Relaxed structures: P4/mbm Hf3Ge2(100) on Fm-3m TbAs(100)

5 cells of Hf3Ge2(100) on 8 of TbAs(100), with [01-1] along [011]; the film is strained by +3.9% and +0.0% in the plane and −0.8% along its normal. The learned potential PET-MAD placed the film on the substrate, for up to three pairs of terminations. DFT then relaxed up to 6 Å on each side of the interface, with the rest of the substrate held and the rest of the film rigid, and the same atoms of each slab alone.

The interface (32 As, 40 Ge, 60 Hf and 32 Tb atoms), relaxed in r2SCAN+rVV10:
164
Lattice="8.2364 0 0 0 16.4728 0 0 0 38.4" pbc="T T F"
As 4.117 0.005 7.195
As 8.236 0.005 7.195
As 4.117 4.123 7.195
As 8.236 4.123 7.195
As 4.117 8.241 7.195
As 8.236 8.241 7.195
As 4.117 12.359 7.195
As 8.236 12.359 7.195
Tb 2.056 2.065 7.335
Tb 6.174 2.065 7.335
Tb 2.056 6.183 7.335
Tb 6.174 6.183 7.335
Tb 2.056 10.301 7.335
Tb 6.174 10.301 7.335
Tb 2.056 14.42 7.335
Tb 6.174 14.42 7.335
Tb 0 0.003 10.128
Tb 4.118 0.003 10.128
Tb 0 4.122 10.128
Tb 4.118 4.122 10.128
Tb 0 8.24 10.128
Tb 4.118 8.24 10.128
Tb 0 12.358 10.128
Tb 4.118 12.358 10.128
As 2.056 2.062 10.157
As 6.175 2.062 10.157
As 2.056 6.181 10.157
As 6.175 6.181 10.157
As 2.056 10.299 10.157
As 6.175 10.299 10.157
As 2.056 14.417 10.157
As 6.175 14.417 10.157
Tb 6.163 2.045 12.945
As 0.01 4.118 12.947
Tb 2.059 6.18 13
Tb 6.136 6.165 13.047
As 8.232 8.24 13.02
Tb 6.163 10.297 13.016
As 4.143 12.359 12.962
Tb 6.213 14.433 12.984
Tb 2.064 2.063 13.062
As 4.08 4.131 13.115
Tb 2.056 10.292 13.061
As 8.215 12.361 13.119
Tb 2.058 14.412 13.075
As 0.005 16.448 13.118
As 4.132 16.455 13.052
As 4.094 8.232 13.151
As 6.171 2.06 15.701
Tb 0.013 3.985 15.683
Tb 4.299 12.405 15.694
Tb 7.992 8.313 15.773
Tb 4.103 0.159 15.869
As 6.235 6.091 15.924
As 2.029 2.105 16.048
As 2.043 10.299 16.043
Tb 8.232 12.353 16.027
As 2.22 14.292 16.028
Tb 0.158 0.024 16.083
Tb 4.094 4.14 16.115
Tb 4.12 8.125 16.111
As 6.057 10.337 16.397
As 1.798 6.289 16.666
As 6.253 14.448 16.734
Hf 6.21 2.16 18.224
Hf 7.705 5.512 18.222
Hf 1.482 8.688 18.237
Hf 3.947 14.706 18.2
Hf 2.647 11.851 18.258
Ge 7.223 9.737 18.924
Hf 0.954 2.539 19.039
Ge 3.735 3.212 18.958
Ge 5.284 6.621 19.025
Hf 5.828 12.314 18.985
Ge 0.34 13.032 19.011
Ge 1.821 16.308 18.974
Hf 2.651 5.814 19.297
Hf 7.323 15.73 19.29
Hf 4.277 9.14 19.475
Hf 4.142 0.835 20.347
Hf 5.828 4.256 20.465
Hf 7.516 7.479 20.476
Hf 0.985 10.716 20.545
Hf 2.416 14.047 20.563
Ge 5.246 14.603 20.644
Ge 7.033 1.581 20.692
Ge 0.437 4.815 20.658
Ge 3.728 11.484 20.73
Ge 2.106 8.082 20.756
Hf 1.171 0.387 21.625
Hf 2.811 3.581 21.598
Hf 6.162 10.238 21.583
Hf 7.69 13.466 21.592
Hf 4.485 6.912 21.682
Ge 5.236 2.391 22.53
Ge 6.912 5.707 22.572
Ge 0.322 8.983 22.6
Ge 1.938 12.28 22.617
Ge 3.594 15.612 22.56
Hf 8.042 3.074 22.838
Hf 1.46 6.336 22.841
Hf 6.389 16.226 22.773
Hf 3.128 9.654 22.851
Hf 4.742 12.954 22.861
Hf 3.09 1.425 23.964
Hf 4.737 4.719 23.964
Hf 6.384 8.014 23.964
Hf 8.032 11.308 23.964
Hf 1.442 14.603 23.964
Ge 0.308 0.754 24.237
Ge 1.955 4.049 24.237
Ge 3.602 7.343 24.237
Ge 5.249 10.638 24.237
Ge 6.897 13.933 24.237
Hf 6.125 1.962 25.165
Hf 7.773 5.257 25.165
Hf 1.184 8.552 25.165
Hf 2.831 11.846 25.165
Hf 4.478 15.141 25.165
Ge 3.704 3.178 26.094
Ge 5.351 6.472 26.094
Ge 6.998 9.767 26.094
Ge 0.409 13.061 26.094
Ge 2.056 16.356 26.094
Hf 0.918 2.509 26.366
Hf 2.566 5.803 26.366
Hf 4.213 9.098 26.366
Hf 5.86 12.392 26.366
Hf 7.508 15.687 26.366
Hf 4.216 0.86 27.529
Hf 5.863 4.155 27.529
Hf 7.51 7.449 27.529
Hf 0.921 10.744 27.529
Hf 2.569 14.039 27.529
Ge 6.991 1.531 27.771
Ge 0.401 4.826 27.771
Ge 2.049 8.12 27.771
Ge 3.696 11.415 27.771
Ge 5.343 14.709 27.771
Hf 1.181 0.318 28.624
Hf 2.828 3.613 28.624
Hf 4.476 6.907 28.624
Hf 6.123 10.202 28.624
Hf 7.77 13.497 28.624
Ge 5.265 2.392 29.732
Ge 6.913 5.686 29.732
Ge 0.324 8.981 29.732
Ge 1.971 12.275 29.732
Ge 3.618 15.57 29.732
Hf 8.111 3.029 29.878
Hf 1.522 6.324 29.878
Hf 3.169 9.618 29.878
Hf 4.816 12.913 29.878
Hf 6.463 16.207 29.878
Hf 2.919 1.505 30.821
Hf 4.566 4.8 30.821
Hf 6.213 8.095 30.821
Hf 7.861 11.389 30.821
Hf 1.272 14.684 30.821
Ge 0.381 0.716 31.242
Ge 2.028 4.011 31.242
Ge 3.676 7.305 31.242
Ge 5.323 10.6 31.242
Ge 6.97 13.894 31.242

The strained slab of P4/mbm Hf3Ge2(100) alone (40 Ge and 60 Hf atoms), relaxed in r2SCAN+rVV10:
100
Lattice="8.2364 0 0 0 16.4728 0 0 0 26.88" pbc="T T F"
Hf 6.07 1.966 6.947
Hf 7.717 5.26 6.947
Hf 1.128 8.555 6.947
Hf 2.775 11.849 6.947
Hf 4.422 15.144 6.947
Ge 3.631 3.186 7.629
Ge 5.278 6.481 7.629
Ge 6.925 9.775 7.629
Ge 0.336 13.07 7.629
Ge 1.983 16.364 7.629
Hf 0.867 2.529 8.008
Hf 2.515 5.823 8.008
Hf 4.162 9.118 8.008
Hf 5.809 12.412 8.008
Hf 7.456 15.707 8.008
Hf 4.156 0.864 9.129
Hf 5.803 4.158 9.129
Hf 7.451 7.453 9.129
Hf 0.862 10.747 9.129
Hf 2.509 14.042 9.129
Ge 6.956 1.531 9.416
Ge 0.367 4.825 9.416
Ge 2.014 8.12 9.416
Ge 3.662 11.414 9.416
Ge 5.309 14.709 9.416
Hf 1.135 0.324 10.313
Hf 2.782 3.619 10.313
Hf 4.429 6.913 10.313
Hf 6.077 10.208 10.313
Hf 7.724 13.502 10.313
Ge 5.203 2.403 11.257
Ge 6.85 5.698 11.257
Ge 0.261 8.992 11.257
Ge 1.909 12.287 11.257
Ge 3.556 15.581 11.257
Hf 8.005 3.057 11.535
Hf 1.416 6.351 11.535
Hf 3.063 9.646 11.535
Hf 4.71 12.94 11.535
Hf 6.358 16.235 11.535
Hf 3.054 1.419 12.655
Hf 4.701 4.713 12.655
Hf 6.348 8.008 12.655
Hf 7.995 11.302 12.655
Hf 1.406 14.597 12.655
Ge 0.271 0.749 12.928
Ge 1.919 4.043 12.928
Ge 3.566 7.338 12.928
Ge 5.213 10.632 12.928
Ge 6.861 13.927 12.928
Hf 6.089 1.957 13.855
Hf 7.736 5.251 13.855
Hf 1.147 8.546 13.855
Hf 2.795 11.84 13.855
Hf 4.442 15.135 13.855
Ge 3.667 3.172 14.785
Ge 5.315 6.466 14.785
Ge 6.962 9.761 14.785
Ge 0.373 13.056 14.785
Ge 2.02 16.35 14.785
Hf 0.882 2.503 15.057
Hf 2.53 5.798 15.057
Hf 4.177 9.092 15.057
Hf 5.824 12.387 15.057
Hf 7.471 15.681 15.057
Hf 4.18 0.855 16.22
Hf 5.827 4.149 16.22
Hf 7.474 7.444 16.22
Hf 0.885 10.738 16.22
Hf 2.533 14.033 16.22
Ge 6.954 1.525 16.462
Ge 0.365 4.82 16.462
Ge 2.013 8.114 16.462
Ge 3.66 11.409 16.462
Ge 5.307 14.704 16.462
Hf 1.145 0.313 17.315
Hf 2.792 3.607 17.315
Hf 4.439 6.902 17.315
Hf 6.087 10.196 17.315
Hf 7.734 13.491 17.315
Ge 5.229 2.386 18.423
Ge 6.877 5.68 18.423
Ge 0.287 8.975 18.423
Ge 1.935 12.269 18.423
Ge 3.582 15.564 18.423
Hf 8.075 3.023 18.569
Hf 1.486 6.318 18.569
Hf 3.133 9.613 18.569
Hf 4.78 12.907 18.569
Hf 6.427 16.202 18.569
Hf 2.883 1.5 19.512
Hf 4.53 4.794 19.512
Hf 6.177 8.089 19.512
Hf 7.824 11.383 19.512
Hf 1.235 14.678 19.512
Ge 0.345 0.71 19.933
Ge 1.992 4.005 19.933
Ge 3.639 7.299 19.933
Ge 5.287 10.594 19.933
Ge 6.934 13.888 19.933

The interface (32 As, 40 Ge, 60 Hf and 32 Tb atoms), relaxed in r2SCAN+rVV10:
164
Lattice="8.2364 0 0 0 16.4728 0 0 0 38.4" pbc="T T F"
As 4.117 0.005 7.177
As 8.236 0.005 7.177
As 4.117 4.123 7.177
As 8.236 4.123 7.177
As 4.117 8.241 7.177
As 8.236 8.241 7.177
As 4.117 12.359 7.177
As 8.236 12.359 7.177
Tb 2.056 2.065 7.317
Tb 6.174 2.065 7.317
Tb 2.056 6.183 7.317
Tb 6.174 6.183 7.317
Tb 2.056 10.301 7.317
Tb 6.174 10.301 7.317
Tb 2.056 14.42 7.317
Tb 6.174 14.42 7.317
Tb 0 0.003 10.11
Tb 4.118 0.003 10.11
As 2.056 2.062 10.139
As 6.175 2.062 10.139
Tb 0 4.122 10.11
Tb 4.118 4.122 10.11
As 2.056 6.181 10.139
As 6.175 6.181 10.139
Tb 0 8.24 10.11
Tb 4.118 8.24 10.11
As 2.056 10.299 10.139
As 6.175 10.299 10.139
Tb 0 12.358 10.11
Tb 4.118 12.358 10.11
As 2.056 14.417 10.139
As 6.175 14.417 10.139
As 4.123 0.019 12.982
As 8.222 0.024 12.985
Tb 2.039 2.051 13.001
Tb 6.175 2.073 12.999
As 4.114 4.13 12.954
Tb 2.042 6.179 13.027
Tb 6.183 6.184 13.031
As 4.124 8.229 13.049
As 8.227 8.235 13.017
Tb 2.07 10.314 13.012
Tb 6.17 10.299 13.049
As 8.226 12.342 12.951
Tb 2.078 14.441 13.01
Tb 6.168 14.42 13.021
As 8.232 4.145 13.106
As 4.13 12.372 13.094
Tb 4.059 4.001 15.679
Tb 0.037 12.426 15.702
Tb 4.205 0.003 15.822
Tb 8.208 0.021 15.788
Tb 0.077 8.211 15.842
As 1.971 14.507 15.84
As 2.031 2.016 15.934
Tb 3.994 8.284 15.866
As 2.079 10.307 15.894
As 6.256 2.099 15.982
Tb 0.072 4.149 16.03
Tb 4.045 12.421 16.032
As 6.252 14.423 16.019
As 5.995 6.23 16.141
As 6.177 10.305 16.271
As 2.129 6.115 16.363
Ge 4.989 2.521 18.175
Ge 1.802 12.165 18.293
Ge 6.928 5.576 18.364
Ge 3.457 15.499 18.396
Ge 0.277 8.967 18.502
Hf 0.831 14.632 18.549
Hf 2.445 1.6 18.555
Hf 4.118 5.147 18.62
Hf 5.956 8.261 18.563
Hf 7.367 11.436 18.715
Hf 0.877 6.605 19.55
Hf 5.579 0.065 19.679
Ge 0.173 0.629 19.69
Hf 7.305 3.278 19.661
Hf 2.384 9.942 19.717
Hf 3.943 13.2 19.727
Ge 1.939 3.946 19.823
Ge 3.628 7.434 19.811
Ge 6.763 13.854 19.838
Ge 5.145 10.553 19.923
Hf 4.329 2.783 20.849
Hf 5.98 6.113 20.853
Hf 7.558 9.335 20.945
Hf 1 12.664 20.902
Hf 2.607 15.929 20.883
Ge 0.164 4.856 21.714
Ge 6.728 1.555 21.764
Ge 1.778 8.127 21.775
Ge 3.427 11.455 21.8
Ge 5.069 14.75 21.783
Hf 1.263 2.222 21.977
Hf 2.949 5.52 21.977
Hf 7.846 15.393 21.983
Hf 4.559 8.822 22.065
Hf 6.204 12.121 22.053
Hf 4.562 0.589 23.159
Hf 6.224 3.879 23.15
Hf 7.868 7.151 23.183
Hf 1.285 10.444 23.174
Hf 2.919 13.762 23.188
Ge 3.412 3.219 23.447
Ge 5.059 6.513 23.447
Ge 6.706 9.808 23.447
Ge 0.117 13.102 23.447
Ge 1.764 16.397 23.447
Hf 7.582 1.132 24.375
Hf 0.993 4.427 24.375
Hf 2.64 7.721 24.375
Hf 4.288 11.016 24.375
Hf 5.935 14.31 24.375
Ge 5.16 2.347 25.304
Ge 6.808 5.642 25.304
Ge 0.218 8.936 25.304
Ge 1.866 12.231 25.304
Ge 3.513 15.525 25.304
Hf 2.375 1.678 25.576
Hf 4.023 4.973 25.576
Hf 5.67 8.267 25.576
Hf 7.317 11.562 25.576
Hf 0.728 14.856 25.576
Hf 5.68 0.027 26.671
Hf 7.327 3.322 26.671
Hf 0.738 6.616 26.671
Hf 2.385 9.911 26.671
Hf 4.033 13.205 26.671
Ge 0.221 0.696 26.957
Ge 1.868 3.99 26.957
Ge 3.516 7.285 26.957
Ge 5.163 10.579 26.957
Ge 6.81 13.874 26.957
Hf 4.282 2.781 27.894
Hf 5.93 6.075 27.894
Hf 7.577 9.37 27.894
Hf 0.988 12.665 27.894
Hf 2.635 15.959 27.894
Ge 6.688 1.581 28.802
Ge 0.099 4.876 28.802
Ge 1.746 8.17 28.802
Ge 3.393 11.465 28.802
Ge 5.04 14.759 28.802
Hf 1.246 2.242 29.093
Hf 2.893 5.536 29.093
Hf 4.54 8.831 29.093
Hf 6.187 12.125 29.093
Hf 7.835 15.42 29.093
Hf 4.526 0.601 30.201
Hf 6.173 3.895 30.201
Hf 7.82 7.19 30.201
Hf 1.231 10.485 30.201
Hf 2.878 13.779 30.201
Ge 3.438 3.205 30.529
Ge 5.085 6.499 30.529
Ge 6.732 9.794 30.529
Ge 0.143 13.088 30.529
Ge 1.79 16.383 30.529
Hf 7.603 1.12 31.28
Hf 1.014 4.414 31.28
Hf 2.662 7.709 31.28
Hf 4.309 11.003 31.28
Hf 5.956 14.298 31.28

The strained slab of P4/mbm Hf3Ge2(100) alone (40 Ge and 60 Hf atoms), relaxed in r2SCAN+rVV10:
100
Lattice="8.2364 0 0 0 16.4728 0 0 0 26.88" pbc="T T F"
Ge 5.105 2.388 6.897
Ge 6.752 5.682 6.897
Ge 0.163 8.976 6.897
Ge 1.81 12.271 6.897
Ge 3.458 15.565 6.897
Hf 2.591 1.587 7.368
Hf 4.239 4.881 7.368
Hf 5.886 8.176 7.368
Hf 7.533 11.47 7.368
Hf 0.944 14.765 7.368
Hf 5.58 0.093 8.294
Hf 7.227 3.388 8.294
Hf 0.638 6.683 8.294
Hf 2.285 9.977 8.294
Hf 3.932 13.272 8.294
Ge 0.212 0.716 8.426
Ge 1.859 4.01 8.426
Ge 3.507 7.305 8.426
Ge 5.154 10.599 8.425
Ge 6.801 13.894 8.426
Hf 4.302 2.793 9.555
Hf 5.949 6.087 9.555
Hf 7.597 9.382 9.555
Hf 1.008 12.676 9.555
Hf 2.655 15.971 9.555
Ge 6.726 1.579 10.405
Ge 0.137 4.874 10.405
Ge 1.784 8.169 10.405
Ge 3.432 11.463 10.406
Ge 5.079 14.758 10.405
Hf 1.275 2.241 10.64
Hf 2.923 5.536 10.64
Hf 4.57 8.83 10.64
Hf 6.217 12.125 10.64
Hf 7.864 15.419 10.64
Hf 4.581 0.588 11.833
Hf 6.228 3.883 11.833
Hf 7.876 7.177 11.833
Hf 1.286 10.472 11.833
Hf 2.934 13.766 11.833
Ge 3.407 3.237 12.097
Ge 5.054 6.532 12.097
Ge 6.701 9.827 12.097
Ge 0.112 13.121 12.097
Ge 1.76 16.416 12.097
Hf 7.577 1.151 13.025
Hf 0.988 4.446 13.025
Hf 2.636 7.74 13.025
Hf 4.283 11.035 13.025
Hf 5.93 14.329 13.025
Ge 5.155 2.366 13.954
Ge 6.803 5.661 13.954
Ge 0.214 8.955 13.954
Ge 1.861 12.25 13.954
Ge 3.508 15.544 13.954
Hf 2.37 1.697 14.226
Hf 4.018 4.992 14.226
Hf 5.665 8.286 14.226
Hf 7.312 11.581 14.226
Hf 0.723 14.875 14.226
Hf 5.675 0.046 15.322
Hf 7.322 3.341 15.322
Hf 0.733 6.635 15.322
Hf 2.381 9.93 15.322
Hf 4.028 13.224 15.322
Ge 0.216 0.715 15.607
Ge 1.863 4.009 15.607
Ge 3.511 7.304 15.607
Ge 5.158 10.598 15.607
Ge 6.805 13.893 15.607
Hf 4.277 2.8 16.544
Hf 5.925 6.094 16.544
Hf 7.572 9.389 16.544
Hf 0.983 12.683 16.544
Hf 2.63 15.978 16.544
Ge 6.683 1.6 17.452
Ge 0.094 4.894 17.452
Ge 1.741 8.189 17.452
Ge 3.388 11.484 17.452
Ge 5.036 14.778 17.452
Hf 1.241 2.261 17.743
Hf 2.888 5.555 17.743
Hf 4.535 8.85 17.743
Hf 6.183 12.144 17.743
Hf 7.83 15.439 17.743
Hf 4.521 0.62 18.852
Hf 6.168 3.914 18.852
Hf 7.815 7.209 18.852
Hf 1.226 10.503 18.852
Hf 2.873 13.798 18.852
Ge 3.433 3.224 19.179
Ge 5.08 6.518 19.179
Ge 6.727 9.813 19.179
Ge 0.138 13.107 19.179
Ge 1.785 16.402 19.179
Hf 7.598 1.139 19.93
Hf 1.009 4.433 19.93
Hf 2.657 7.728 19.93
Hf 4.304 11.022 19.93
Hf 5.951 14.317 19.93
